Relaxed structures from a DFT study of interstitial O in amorphous In-Ga-Zn oxide (In:Ga:Zn = 5:1:6)

They can include metastable forms and reference structures, such as a clean host or a free molecule. Learned potentials proposed many of the starting structures, and made any amorphous part.

A periodic cell (Ga6In30O91Zn36), relaxed in r2SCAN:
163
Lattice="12.7773 0 0 0 12.7773 0 0 0 12.7773" pbc="T T T"
In 1.948 4.647 0.052
Zn 5.178 8.692 0.07
O 7.631 0.092 0.243
O 12.492 4.026 0.162
Zn 4.253 12.044 0.327
In 1.087 8.573 0.573
Zn 9.105 11.586 0.603
In 8.358 5.191 0.669
O 4.351 4.113 0.821
O 7.747 7.106 0.778
O 9.247 9.717 0.799
Zn 5.126 2.361 1.103
O 10.287 1.655 1.319
O 2.59 12.604 1.337
Zn 11.745 0.041 1.44
O 10.442 5.621 1.412
O 6.931 2.305 1.633
O 12.6 10.903 1.592
In 2.004 1.916 1.846
In 11.263 3.394 1.823
In 11.058 9.466 1.801
Zn 6.875 0.403 2.017
O 5.553 8.804 1.963
O 5.377 11.976 2.016
O 2.023 4.212 2.145
O 12.767 1.648 2.258
O 10.113 11.99 2.282
In 6.423 6.935 2.417
O 1.923 8.933 2.421
Ga 3.796 4.756 2.496
O 7.465 5.005 2.595
O 4.418 6.439 2.558
O 3.923 1.889 2.744
O 12.277 7.633 2.723
Zn 3.739 8.334 2.75
Zn 1.1 10.733 3.011
Ga 11.171 6.204 3.051
Zn 5.954 10.357 3.058
Zn 9.76 1.064 3.23
Zn 7.506 3.119 3.237
In 3.652 12.355 3.265
O 11.957 4.56 3.389
O 7.979 0.198 3.623
O 9.451 3.058 3.656
O 10.227 9.467 3.74
O 4.086 10.325 3.799
Zn 9.055 11.191 3.76
Zn 1.014 4.288 3.873
O 1.571 12.417 4.052
Zn 0.112 1.103 4.152
O 3.936 4.244 4.253
Zn 8.343 5.413 4.332
O 9.92 6.557 4.336
O 7.21 7.123 4.342
Zn 8.743 8.349 4.324
O 7.442 10.115 4.253
In 0.945 7.835 4.366
O 1.394 2.52 4.585
Ga 4.47 2.47 4.566
O 3.152 7.674 4.634
O 4.784 0.512 4.801
O 0.599 9.963 4.769
O 11.094 1.064 4.895
O 6.351 2.711 4.855
O 1.375 5.771 5.092
In 6.876 0.646 5.297
In 11.34 9.762 5.526
In 10.204 3.149 5.618
In 3.754 9.388 5.63
In 3.494 5.789 5.669
O 9.58 11.149 5.8
O 12.146 7.877 5.896
O 8.459 4.597 6.143
Zn 10.794 6.518 6.13
In 1.247 11.611 6.064
O 8.63 1.421 6.215
Ga 1.987 2.309 6.292
O 3.814 2.43 6.372
O 5.568 5.537 6.383
In 6.809 7.162 6.433
O 8.572 8.374 6.399
In 7.617 10.307 6.407
O 11.364 4.66 6.453
O 3.177 11.132 6.475
Zn 6.716 3.734 6.575
Zn 4.287 12.651 6.55
In 10.486 0.02 6.731
Zn 0.416 5.249 6.693
O 5.527 8.829 6.715
O 6.39 11.975 6.753
O 12.091 11.27 6.923
O 1.424 0.718 7.038
O 2.576 8.298 7.226
O 7.752 1.935 7.321
O 1.092 3.485 7.392
O 10.693 2.089 7.506
O 3.213 5.213 7.676
Zn 8.915 5.269 7.966
O 10.256 6.715 8.038
Zn 4.495 2.356 8.309
Zn 5.013 5.314 8.331
O 4.345 0.401 8.412
In 12.354 2.618 8.489
O 5.949 3.613 8.537
O 0.722 6.135 8.468
O 7.493 6.69 8.534
Ga 1.344 7.902 8.549
In 4.289 8.501 8.459
O 8.003 10.091 8.491
In 8.952 8.227 8.637
Zn 5.778 11.867 8.638
Zn 12.612 10.461 8.705
O 9.795 12.696 8.796
O 1.623 11.067 8.915
In 2.178 0.317 9.04
In 9.075 1.868 9.039
In 2.041 4.407 9.214
O 12.486 8.52 9.222
Zn 11.759 6.547 9.263
O 4.686 10.327 9.316
O 8.903 3.953 9.351
O 2.939 2.407 9.546
O 4.886 6.829 9.52
O 0.233 1.038 9.699
O 2.571 8.352 9.921
In 9.031 11.081 10.007
O 0.144 3.833 10.073
O 11.295 10.786 10.071
Zn 7.069 3.781 10.195
O 6.858 11.899 10.331
Zn 6.631 6.875 10.397
O 9.426 8.918 10.611
In 2.844 10.442 10.578
In 11.444 12.759 10.604
O 7.59 1.885 10.738
O 10.645 2.12 10.741
Zn 10.252 4.186 10.792
Zn 5.975 10.203 10.79
O 10.895 5.982 10.873
Zn 3.294 6.906 10.91
O 2.951 5.005 11.021
Zn 11.415 9.072 10.988
O 2.654 12.562 11.118
Zn 3.336 1.645 11.33
O 6.677 8.558 11.402
Ga 6.598 0.507 11.528
O 6.737 5.187 11.467
In 0.079 2.376 11.611
O 9.66 12.355 11.633
O 1.442 10.125 12.082
O 4.49 10.412 12.114
O 4.992 1.076 12.272
O 12.546 0.393 12.403
In 9.106 1.674 12.395
O 9.293 3.753 12.447
Zn 5.055 5.397 12.363
Zn 8.4 8.526 12.359
O 2.034 2.49 12.549
O 4.212 7.089 12.553
In 11.836 6.162 12.679
Zn 1.305 11.952 12.698
O 1.111 6.565 12.773
O 11.782 8.373 12.761

A periodic cell (Ga6In30O91Zn36), relaxed in HSE06:
163
Lattice="12.7773 0 0 0 12.7773 0 0 0 12.7773" pbc="T T T"
In 1.957 4.639 0.047
O 1.116 6.551 0.041
O 12.513 4.019 0.131
Zn 5.181 8.681 0.074
O 7.66 0.131 0.25
Zn 4.271 12.039 0.336
In 1.105 8.563 0.559
Zn 9.126 11.595 0.599
In 8.421 5.194 0.742
O 4.344 4.112 0.822
O 7.747 7.082 0.79
O 9.281 9.721 0.789
Zn 5.119 2.357 1.1
O 10.292 1.721 1.319
O 2.602 12.602 1.342
Zn 11.749 0.035 1.442
O 10.48 5.617 1.393
O 12.572 10.897 1.614
O 6.893 2.299 1.69
In 2.019 1.903 1.831
In 11.367 3.377 1.806
In 11.074 9.434 1.798
Zn 6.886 0.399 2.029
O 5.549 8.784 1.974
O 5.383 11.972 2.026
O 2.026 4.198 2.133
O 0.013 1.644 2.252
O 10.096 12.056 2.276
In 6.426 6.926 2.431
O 1.92 8.918 2.404
Ga 3.793 4.744 2.499
O 7.481 5.009 2.619
O 4.432 6.417 2.566
O 12.268 7.63 2.737
O 3.906 1.884 2.755
Zn 3.731 8.309 2.755
Ga 11.177 6.192 3.048
Zn 1.106 10.716 3.001
Zn 5.943 10.34 3.069
Zn 9.749 1.104 3.237
Zn 7.49 3.122 3.272
In 3.661 12.35 3.268
O 11.976 4.557 3.362
O 7.976 0.205 3.647
O 9.419 3.058 3.722
O 10.237 9.488 3.728
O 4.077 10.325 3.807
Zn 9.07 11.211 3.754
Zn 1.03 4.287 3.876
O 1.576 12.411 4.046
Zn 0.113 1.109 4.154
O 3.919 4.236 4.257
O 9.918 6.569 4.312
O 7.208 7.135 4.343
Zn 8.743 8.368 4.327
O 7.455 10.128 4.253
Zn 8.345 5.429 4.363
In 0.93 7.831 4.372
O 1.381 2.521 4.6
Ga 4.458 2.461 4.573
O 3.126 7.67 4.64
O 4.789 0.502 4.797
O 0.609 9.958 4.763
O 11.101 1.067 4.913
O 6.329 2.705 4.891
O 1.366 5.773 5.095
In 6.872 0.653 5.304
In 11.356 9.78 5.503
In 10.187 3.149 5.65
In 3.727 9.382 5.624
In 3.479 5.784 5.667
O 9.606 11.155 5.797
O 12.127 7.896 5.877
In 1.243 11.618 6.042
Zn 10.781 6.536 6.12
O 8.442 4.6 6.163
O 8.613 1.405 6.257
Ga 1.975 2.297 6.297
O 3.795 2.401 6.364
O 11.349 4.68 6.41
O 5.543 5.578 6.373
In 6.775 7.199 6.423
O 8.539 8.391 6.396
In 7.653 10.34 6.393
O 3.154 11.123 6.464
Zn 4.288 12.626 6.543
Zn 6.707 3.735 6.596
In 10.492 0.024 6.73
Zn 0.404 5.232 6.697
O 5.482 8.833 6.711
O 6.4 11.974 6.748
O 12.104 11.271 6.908
O 1.416 0.707 7.047
O 2.562 8.303 7.238
O 7.778 1.915 7.349
O 1.07 3.467 7.388
O 10.703 2.094 7.511
O 3.192 5.176 7.658
Zn 8.893 5.292 7.976
O 10.234 6.74 8.031
Zn 4.48 2.348 8.297
Zn 4.991 5.321 8.312
O 4.343 0.388 8.402
In 12.377 2.559 8.488
O 5.928 3.618 8.521
O 0.717 6.132 8.468
O 7.479 6.724 8.516
In 4.265 8.524 8.452
O 8.043 10.121 8.467
Ga 1.345 7.893 8.564
In 8.931 8.243 8.625
Zn 5.783 11.865 8.644
Zn 12.62 10.468 8.703
O 9.823 12.707 8.795
O 1.635 11.062 8.942
In 2.189 0.297 9.038
In 9.094 1.869 9.05
In 2.022 4.392 9.202
Zn 11.746 6.566 9.24
O 12.491 8.523 9.218
O 8.907 3.95 9.338
O 4.686 10.323 9.327
O 2.93 2.39 9.539
O 4.867 6.85 9.483
O 0.236 1.006 9.708
O 2.566 8.351 9.931
O 0.145 3.788 10.049
In 9.052 11.09 9.993
O 11.307 10.797 10.075
Zn 7.072 3.773 10.184
O 6.869 11.893 10.342
Zn 6.604 6.885 10.381
O 9.42 8.93 10.59
In 2.847 10.434 10.591
In 11.442 12.758 10.619
O 7.609 1.878 10.728
O 10.649 2.116 10.759
Zn 10.229 4.201 10.792
Zn 5.969 10.208 10.804
O 10.931 5.974 10.87
Zn 3.317 6.889 10.891
O 2.894 5.007 11.002
Zn 11.403 9.073 10.98
O 2.661 12.555 11.114
Zn 3.343 1.633 11.324
O 6.688 5.196 11.406
O 6.682 8.562 11.409
Ga 6.626 0.511 11.53
In 0.098 2.365 11.594
O 9.658 12.355 11.621
O 1.466 10.125 12.104
O 4.489 10.405 12.121
O 5.011 1.068 12.264
O 12.548 0.398 12.404
In 9.126 1.694 12.392
O 9.207 3.772 12.404
Zn 5.077 5.398 12.387
Zn 8.397 8.526 12.372
O 2.039 2.482 12.547
O 4.212 7.081 12.545
In 11.861 6.164 12.664
Zn 1.325 11.966 12.681
O 11.805 8.367 12.755

A periodic cell (Ga6In30O91Zn36, charge -1, net moment 1 μB), relaxed in r2SCAN:
163
Lattice="12.7773 0 0 0 12.7773 0 0 0 12.7773" pbc="T T T"
In 1.949 4.622 0.06
Zn 5.138 8.68 0.101
O 12.541 4.017 0.199
O 7.624 0.055 0.271
Zn 4.261 12.027 0.362
In 8.346 5.223 0.609
In 1.086 8.525 0.559
Zn 9.129 11.615 0.617
O 4.365 4.092 0.83
O 9.315 9.758 0.781
O 7.92 7.184 0.899
Zn 5.145 2.343 1.098
O 10.242 1.745 1.295
Zn 11.739 0.025 1.434
O 10.449 5.517 1.352
O 2.594 12.573 1.361
O 6.957 2.274 1.572
O 12.589 10.876 1.631
In 2.033 1.888 1.848
In 11.082 9.408 1.801
In 11.348 3.358 1.878
O 5.567 8.795 1.98
O 5.397 11.978 2.042
Zn 6.92 0.393 2.081
O 2.049 4.205 2.157
O 0.011 1.629 2.259
O 10.096 12.075 2.302
In 6.472 6.939 2.419
O 1.925 8.883 2.413
Ga 3.827 4.749 2.5
O 7.495 5.003 2.547
O 4.469 6.424 2.542
O 12.268 7.616 2.686
Zn 3.748 8.291 2.74
O 3.936 1.876 2.759
Ga 11.161 6.18 2.991
Zn 1.136 10.716 3.007
Zn 7.56 3.108 3.143
Zn 5.962 10.354 3.072
Zn 9.751 1.091 3.259
In 3.696 12.369 3.311
O 12.017 4.592 3.378
O 7.961 0.233 3.732
O 9.476 3.09 3.683
O 10.229 9.481 3.73
O 4.082 10.313 3.789
Zn 9.057 11.225 3.773
Zn 1.057 4.277 3.899
O 1.608 12.399 4.063
Zn 0.165 1.09 4.173
O 7.468 10.079 4.239
O 3.946 4.261 4.268
Zn 8.383 5.367 4.299
O 9.921 6.557 4.282
Zn 8.744 8.336 4.32
O 7.211 7.068 4.372
In 0.941 7.81 4.372
O 1.438 2.514 4.613
Ga 4.481 2.468 4.579
O 3.164 7.632 4.631
O 6.365 2.765 4.699
O 4.845 0.539 4.843
O 0.636 9.941 4.771
O 11.149 1.056 4.862
O 1.375 5.761 5.128
In 6.962 0.822 5.499
In 11.357 9.779 5.509
In 3.735 9.367 5.609
In 10.191 3.078 5.675
In 3.488 5.766 5.711
O 9.615 11.136 5.803
O 12.119 7.874 5.872
O 8.44 4.595 6.138
Zn 10.782 6.497 6.1
In 1.283 11.595 6.082
Ga 2.052 2.317 6.328
O 8.756 1.412 6.362
O 3.869 2.509 6.404
Zn 6.641 3.805 6.367
O 11.356 4.656 6.41
O 8.562 8.369 6.397
In 7.664 10.33 6.387
O 5.583 5.481 6.504
In 6.808 7.148 6.453
O 3.223 11.122 6.47
Zn 4.337 12.646 6.56
In 10.486 0.057 6.72
Zn 0.399 5.216 6.719
O 5.464 8.752 6.715
O 6.428 11.961 6.79
O 12.109 11.289 6.907
O 1.512 0.702 7.025
O 2.485 8.338 7.2
O 1.138 3.485 7.427
O 10.79 2.085 7.529
O 6.58 2.2 7.548
O 3.226 5.369 7.747
Zn 8.857 5.256 7.981
O 10.217 6.686 8.016
O 4.352 0.335 8.434
Zn 4.787 2.255 8.429
In 4.205 8.471 8.437
In 8.545 1.818 8.519
Zn 5.025 5.306 8.462
O 0.681 6.122 8.476
Ga 1.272 7.892 8.525
O 8.004 10.086 8.477
In 12.368 2.663 8.565
O 7.481 6.702 8.565
In 8.958 8.232 8.636
Zn 5.771 11.775 8.643
Zn 12.599 10.485 8.7
O 9.65 0.018 8.792
O 1.621 11.058 8.898
In 2.194 0.312 9.035
O 8.828 3.799 9.217
In 2.148 4.358 9.225
Zn 11.716 6.523 9.246
O 12.416 8.527 9.202
O 4.661 10.269 9.337
O 5.627 3.751 9.358
O 3.047 2.357 9.509
O 4.871 6.894 9.581
O 0.254 1.025 9.694
O 2.494 8.343 9.901
O 11.256 10.845 10.026
In 8.995 11.127 9.99
O 0.3 3.816 10.134
Zn 6.622 6.917 10.424
O 6.834 11.832 10.358
In 11.382 0.064 10.553
Zn 7.225 3.764 10.555
O 9.416 8.935 10.608
In 2.818 10.431 10.58
O 7.588 1.768 10.665
Zn 10.205 4.052 10.66
O 10.848 5.848 10.816
Zn 5.935 10.161 10.825
O 10.809 2.177 10.936
Zn 3.225 6.936 10.926
Zn 11.398 9.127 10.975
O 3.023 5.001 11.062
O 2.647 12.546 11.117
Zn 3.371 1.625 11.316
Ga 6.605 0.462 11.547
O 6.676 8.56 11.488
O 6.725 5.338 11.613
O 9.657 12.368 11.634
In 0.098 2.342 11.666
O 8.901 3.757 12.136
O 1.417 10.101 12.085
O 4.45 10.395 12.138
O 4.993 1.035 12.289
In 9.114 1.668 12.331
Zn 4.936 5.399 12.311
O 12.538 0.334 12.407
Zn 8.426 8.559 12.382
O 2.072 2.461 12.557
In 11.828 6.1 12.598
O 4.105 7.12 12.592
O 1.1 6.536 12.704
O 11.775 8.325 12.714
Zn 1.307 11.938 12.695

A periodic cell (Ga6In30O91Zn36, charge -1, net moment 1 μB), relaxed in HSE06:
163
Lattice="12.7773 0 0 0 12.7773 0 0 0 12.7773" pbc="T T T"
O 1.113 6.534 0.006
O 12.573 4.019 0.142
In 1.968 4.618 0.062
Zn 5.158 8.688 0.108
O 7.651 0.086 0.274
Zn 4.274 12.025 0.362
In 8.388 5.242 0.617
In 1.095 8.533 0.561
Zn 9.148 11.621 0.617
O 4.337 4.096 0.833
O 9.337 9.76 0.784
O 7.92 7.185 0.91
Zn 5.104 2.334 1.082
O 10.2 1.831 1.34
O 10.486 5.539 1.32
O 2.605 12.57 1.367
Zn 11.777 12.761 1.452
O 6.889 2.266 1.614
O 12.585 10.843 1.649
In 2.029 1.87 1.838
In 11.422 3.37 1.799
In 11.088 9.386 1.801
O 5.557 8.77 2
O 5.392 11.964 2.05
Zn 6.909 0.387 2.072
O 0.016 1.624 2.24
O 2.042 4.188 2.154
O 10.109 12.118 2.286
In 6.486 6.932 2.435
O 1.93 8.864 2.41
Ga 3.809 4.73 2.521
O 7.499 5.009 2.525
O 4.489 6.389 2.539
O 12.263 7.618 2.695
O 3.907 1.871 2.771
Zn 3.743 8.25 2.752
Ga 11.17 6.172 2.975
Zn 1.149 10.692 3.008
Zn 5.945 10.334 3.09
Zn 7.501 3.125 3.154
Zn 9.743 1.154 3.252
O 12.011 4.574 3.332
In 3.694 12.356 3.309
O 7.978 0.236 3.71
O 10.24 9.501 3.726
O 9.377 3.142 3.774
O 4.075 10.313 3.816
Zn 9.081 11.24 3.757
Zn 1.044 4.275 3.898
O 1.596 12.401 4.051
Zn 0.131 1.108 4.162
O 9.93 6.573 4.249
O 7.477 10.103 4.243
O 3.924 4.247 4.287
Zn 8.429 5.347 4.28
Zn 8.749 8.351 4.321
O 7.231 7.065 4.366
In 0.922 7.806 4.371
Ga 4.463 2.447 4.584
O 1.41 2.509 4.611
O 3.14 7.62 4.64
O 6.336 2.748 4.745
O 4.855 0.517 4.828
O 0.644 9.934 4.774
O 11.115 1.076 4.859
O 1.356 5.762 5.124
In 6.976 0.798 5.441
In 11.368 9.796 5.494
In 3.71 9.35 5.619
In 10.149 3.098 5.705
In 3.459 5.761 5.721
O 9.623 11.149 5.795
O 12.102 7.893 5.852
Zn 10.759 6.522 6.088
In 1.262 11.615 6.051
O 8.433 4.652 6.163
Ga 2.015 2.295 6.317
O 8.695 1.415 6.401
O 3.829 2.445 6.387
Zn 6.652 3.844 6.36
O 11.33 4.681 6.369
In 6.803 7.164 6.432
O 8.538 8.389 6.395
In 7.685 10.358 6.377
O 3.179 11.107 6.449
O 5.561 5.522 6.483
Zn 4.351 12.588 6.541
In 10.445 0.075 6.71
Zn 0.369 5.207 6.718
O 5.443 8.745 6.707
O 6.442 11.986 6.784
O 12.104 11.295 6.887
O 1.444 0.701 7.04
O 2.522 8.295 7.228
O 1.099 3.468 7.398
O 10.778 2.085 7.508
O 6.595 2.413 7.72
O 3.222 5.249 7.726
Zn 8.863 5.278 8.008
O 10.21 6.728 8.015
Zn 4.658 2.248 8.349
O 4.321 0.295 8.414
Zn 5.021 5.292 8.424
In 4.232 8.469 8.447
In 8.545 1.846 8.54
In 12.402 2.546 8.517
O 0.692 6.124 8.47
O 8.029 10.115 8.457
O 7.479 6.727 8.56
Ga 1.304 7.884 8.557
In 8.937 8.251 8.629
Zn 12.605 10.494 8.686
Zn 5.766 11.788 8.656
O 9.64 0.043 8.786
O 1.633 11.036 8.924
In 2.2 0.276 9.029
O 8.885 3.814 9.242
In 2.08 4.338 9.214
Zn 11.718 6.549 9.226
O 12.45 8.534 9.207
O 5.679 3.728 9.333
O 4.677 10.254 9.344
O 2.965 2.339 9.512
O 4.876 6.869 9.555
O 0.249 0.968 9.708
O 2.529 8.328 9.92
O 11.258 10.857 10.012
In 9.009 11.149 9.966
O 0.224 3.759 10.069
Zn 6.615 6.913 10.426
O 6.844 11.848 10.362
In 11.389 0.047 10.6
Zn 7.29 3.778 10.578
O 9.412 8.953 10.587
In 2.835 10.41 10.585
O 7.625 1.781 10.695
Zn 10.269 4.045 10.679
O 10.899 5.857 10.818
Zn 5.949 10.177 10.834
Zn 3.277 6.885 10.909
O 10.826 2.147 10.992
O 2.922 4.99 11.026
Zn 11.388 9.131 10.96
O 2.661 12.525 11.114
Zn 3.365 1.611 11.299
O 6.686 8.566 11.485
Ga 6.631 0.478 11.552
In 0.13 2.329 11.629
O 6.755 5.348 11.633
O 9.653 12.358 11.629
O 1.459 10.096 12.105
O 4.466 10.395 12.139
O 8.933 3.774 12.152
O 5.002 1.029 12.272
In 9.141 1.681 12.343
O 12.555 0.332 12.422
Zn 5.034 5.448 12.448
Zn 8.429 8.567 12.389
O 2.073 2.448 12.562
In 11.863 6.125 12.586
O 4.136 7.119 12.58
O 11.798 8.337 12.706
Zn 1.342 11.947 12.666

A periodic cell (Ga6In30O91Zn36, charge -2), relaxed in r2SCAN:
163
Lattice="12.7773 0 0 0 12.7773 0 0 0 12.7773" pbc="T T T"
In 1.921 4.633 0.059
Zn 5.146 8.657 0.097
O 12.524 4.021 0.203
O 7.609 0.034 0.278
Zn 4.256 12.022 0.358
In 8.323 5.238 0.596
In 1.057 8.538 0.572
Zn 9.122 11.618 0.619
O 4.4 4.086 0.832
O 9.307 9.761 0.779
O 7.924 7.202 0.919
Zn 5.166 2.335 1.1
O 10.264 1.694 1.297
Zn 11.733 0.039 1.429
O 10.444 5.546 1.363
O 2.594 12.567 1.367
O 6.987 2.265 1.557
O 12.592 10.876 1.631
In 2.043 1.892 1.839
In 11.068 9.429 1.81
In 11.302 3.363 1.876
O 5.568 8.799 1.978
O 5.398 11.978 2.043
Zn 6.928 0.389 2.097
O 2.062 4.218 2.145
O 0.022 1.64 2.247
O 10.098 12.043 2.311
In 6.468 6.94 2.422
O 1.93 8.892 2.412
Ga 3.841 4.757 2.482
O 7.494 5.006 2.55
O 4.466 6.436 2.567
O 12.273 7.633 2.697
Zn 3.75 8.304 2.749
O 3.945 1.874 2.75
Ga 11.166 6.192 2.992
Zn 1.144 10.723 3.005
Zn 7.579 3.107 3.132
Zn 5.965 10.357 3.071
Zn 9.761 1.065 3.278
In 3.709 12.375 3.318
O 12.026 4.6 3.358
O 9.514 3.084 3.647
O 10.223 9.471 3.738
O 7.957 0.236 3.753
O 4.088 10.31 3.792
Zn 9.046 11.225 3.789
Zn 1.062 4.281 3.884
O 1.623 12.395 4.062
Zn 0.194 1.088 4.152
O 7.466 10.071 4.243
O 3.942 4.263 4.252
Zn 8.372 5.369 4.305
O 9.919 6.556 4.283
Zn 8.737 8.331 4.326
O 7.202 7.067 4.379
In 0.945 7.814 4.379
O 1.449 2.521 4.604
Ga 4.496 2.476 4.571
O 3.16 7.64 4.645
O 6.373 2.788 4.67
O 4.85 0.551 4.848
O 11.19 1.036 4.839
O 0.633 9.947 4.77
O 1.379 5.761 5.12
In 11.359 9.776 5.511
In 6.979 0.865 5.557
In 3.738 9.374 5.618
In 10.218 3.066 5.656
In 3.496 5.755 5.706
O 9.627 11.122 5.812
O 12.121 7.873 5.877
O 8.444 4.584 6.133
Zn 10.783 6.492 6.096
In 1.289 11.6 6.085
O 8.857 1.39 6.285
Ga 2.055 2.322 6.323
O 3.868 2.535 6.391
Zn 6.635 3.784 6.39
O 11.369 4.657 6.383
O 8.553 8.363 6.402
In 7.669 10.33 6.393
O 5.579 5.47 6.504
In 6.801 7.137 6.464
O 3.231 11.136 6.46
Zn 4.345 12.667 6.569
In 10.518 0.058 6.71
Zn 0.409 5.218 6.719
O 5.455 8.738 6.722
O 6.429 11.944 6.793
O 12.12 11.286 6.912
O 1.508 0.708 7.018
O 2.464 8.374 7.211
O 6.624 2.113 7.446
O 1.148 3.494 7.426
O 10.826 2.089 7.525
O 3.205 5.422 7.753
Zn 8.852 5.245 7.977
O 10.216 6.676 8.01
O 4.335 0.33 8.445
In 8.526 1.818 8.447
Zn 4.8 2.271 8.401
In 4.194 8.459 8.443
Zn 5.005 5.291 8.48
O 0.667 6.128 8.472
Ga 1.263 7.892 8.531
O 8.011 10.077 8.481
In 12.385 2.67 8.58
O 7.486 6.696 8.569
In 8.96 8.223 8.642
Zn 5.751 11.782 8.645
Zn 12.603 10.492 8.711
O 9.635 0.027 8.778
O 1.622 11.067 8.902
In 2.198 0.325 9.041
O 8.807 3.786 9.213
In 2.172 4.341 9.233
Zn 11.71 6.514 9.248
O 12.406 8.532 9.208
O 4.656 10.259 9.341
O 5.526 3.762 9.418
O 2.959 2.343 9.535
O 4.875 6.909 9.598
O 0.245 1.016 9.695
O 2.482 8.338 9.911
O 11.246 10.853 10.022
In 8.985 11.138 9.984
O 0.301 3.834 10.144
Zn 6.626 6.892 10.434
O 6.824 11.835 10.359
In 11.365 0.076 10.548
Zn 7.13 3.746 10.473
O 9.416 8.933 10.61
In 2.818 10.432 10.582
O 7.59 1.785 10.701
Zn 10.172 4.045 10.663
O 10.829 5.85 10.81
Zn 5.934 10.156 10.824
O 10.811 2.174 10.931
Zn 3.234 6.949 10.943
Zn 11.391 9.133 10.975
O 3.016 5.011 11.08
O 2.655 12.537 11.137
Zn 3.373 1.637 11.31
O 6.682 8.554 11.482
Ga 6.602 0.467 11.552
O 6.781 5.32 11.635
O 9.646 12.368 11.634
In 0.093 2.346 11.667
O 1.41 10.1 12.085
O 4.45 10.38 12.145
O 9.028 3.759 12.236
Zn 4.94 5.336 12.237
O 4.986 1.031 12.295
In 9.103 1.673 12.343
O 12.536 0.331 12.402
Zn 8.424 8.559 12.382
O 2.066 2.469 12.56
In 11.805 6.099 12.596
O 4.146 7.077 12.594
O 1.078 6.549 12.71
O 11.756 8.334 12.719
Zn 1.31 11.945 12.687

A periodic cell (Ga6In30O91Zn36, charge -2), relaxed in HSE06:
163
Lattice="12.7773 0 0 0 12.7773 0 0 0 12.7773" pbc="T T T"
In 1.911 4.628 0.059
Zn 5.164 8.655 0.103
O 12.53 4.02 0.18
O 7.631 0.051 0.286
Zn 4.273 12.017 0.372
In 8.336 5.241 0.601
In 1.061 8.533 0.564
Zn 9.136 11.618 0.614
O 4.401 4.079 0.845
O 9.331 9.758 0.775
O 7.894 7.188 0.906
Zn 5.156 2.324 1.102
O 10.267 1.726 1.304
O 10.457 5.57 1.343
Zn 11.741 0.038 1.442
O 2.606 12.569 1.374
O 6.961 2.255 1.59
O 12.574 10.874 1.652
In 2.047 1.883 1.826
In 11.332 3.37 1.842
In 11.077 9.42 1.811
O 5.559 8.781 1.995
Zn 6.935 0.382 2.111
O 2.062 4.212 2.134
O 5.4 11.973 2.062
O 0.037 1.647 2.241
O 10.087 12.075 2.305
In 6.468 6.931 2.432
O 1.929 8.879 2.395
Ga 3.833 4.746 2.49
O 7.506 5.013 2.544
O 4.475 6.417 2.568
O 12.267 7.637 2.711
O 3.924 1.871 2.762
Zn 3.74 8.278 2.756
Ga 11.165 6.192 2.981
Zn 1.154 10.704 2.998
Zn 7.565 3.116 3.142
Zn 5.949 10.339 3.092
Zn 9.755 1.093 3.286
O 12.027 4.601 3.319
In 3.714 12.374 3.324
O 9.492 3.1 3.681
O 10.234 9.487 3.734
O 7.958 0.245 3.775
O 4.077 10.313 3.815
Zn 9.056 11.239 3.785
Zn 1.055 4.279 3.879
Zn 0.194 1.105 4.146
O 1.625 12.394 4.055
O 7.476 10.084 4.248
O 3.923 4.26 4.258
Zn 8.385 5.379 4.309
O 9.921 6.57 4.265
Zn 8.738 8.346 4.335
O 7.204 7.072 4.376
In 0.926 7.806 4.385
O 1.435 2.529 4.623
Ga 4.485 2.47 4.577
O 6.355 2.788 4.68
O 3.129 7.63 4.652
O 4.847 0.548 4.849
O 11.191 1.041 4.84
O 0.646 9.94 4.767
O 1.363 5.759 5.122
In 11.378 9.795 5.49
In 6.981 0.881 5.565
In 3.706 9.358 5.622
In 10.212 3.075 5.664
In 3.471 5.746 5.71
O 9.652 11.13 5.81
O 12.105 7.895 5.863
O 8.432 4.599 6.142
Zn 10.775 6.509 6.089
In 1.286 11.615 6.057
O 8.862 1.401 6.289
Ga 2.05 2.314 6.33
O 11.358 4.673 6.347
O 3.858 2.527 6.387
Zn 6.627 3.796 6.386
O 8.514 8.378 6.405
In 7.705 10.362 6.383
O 5.561 5.491 6.493
In 6.773 7.157 6.45
O 3.203 11.116 6.458
Zn 4.355 12.618 6.558
In 10.52 0.072 6.7
Zn 0.4 5.201 6.731
O 5.407 8.718 6.719
O 6.441 11.945 6.787
O 12.133 11.294 6.893
O 1.509 0.7 7.025
O 2.467 8.361 7.235
O 6.64 2.112 7.443
O 1.133 3.474 7.429
O 10.845 2.093 7.511
O 3.181 5.371 7.74
Zn 8.838 5.261 7.982
O 10.195 6.703 8.006
O 4.337 0.318 8.429
In 8.536 1.83 8.433
Zn 4.791 2.261 8.373
Zn 4.986 5.298 8.462
O 0.659 6.129 8.476
In 4.187 8.476 8.451
O 8.041 10.104 8.464
In 12.411 2.605 8.574
O 7.473 6.715 8.561
Ga 1.271 7.881 8.556
In 8.932 8.236 8.635
Zn 12.612 10.502 8.703
Zn 5.761 11.787 8.653
O 9.627 0.045 8.759
O 1.633 11.06 8.936
In 2.211 0.302 9.039
O 8.812 3.783 9.209
In 2.16 4.311 9.235
Zn 11.697 6.536 9.231
O 12.42 8.541 9.213
O 5.517 3.759 9.381
O 4.66 10.258 9.351
O 2.95 2.32 9.533
O 4.867 6.912 9.576
O 0.248 0.977 9.702
O 2.49 8.334 9.928
O 11.248 10.871 10.011
In 9.003 11.16 9.961
O 0.297 3.787 10.121
Zn 7.109 3.738 10.447
Zn 6.607 6.891 10.436
O 6.838 11.842 10.367
In 11.379 0.068 10.583
O 9.413 8.944 10.588
In 2.824 10.423 10.598
O 7.601 1.796 10.725
Zn 10.168 4.041 10.671
O 10.86 5.84 10.808
Zn 5.936 10.17 10.834
O 10.822 2.16 10.95
Zn 3.26 6.923 10.929
Zn 11.38 9.137 10.961
O 2.97 5.001 11.075
O 2.665 12.527 11.135
Zn 3.371 1.622 11.311
O 6.689 8.561 11.475
Ga 6.623 0.472 11.563
O 6.785 5.308 11.625
O 9.644 12.369 11.623
In 0.1 2.342 11.661
O 1.438 10.098 12.109
O 4.459 10.377 12.152
O 4.998 1.021 12.292
In 9.12 1.682 12.345
O 9.05 3.764 12.264
Zn 4.968 5.342 12.288
O 12.547 0.336 12.411
Zn 8.425 8.563 12.385
O 2.062 2.466 12.562
In 11.812 6.11 12.587
O 4.168 7.073 12.58
O 1.071 6.542 12.749
O 11.771 8.34 12.714
Zn 1.331 11.953 12.678
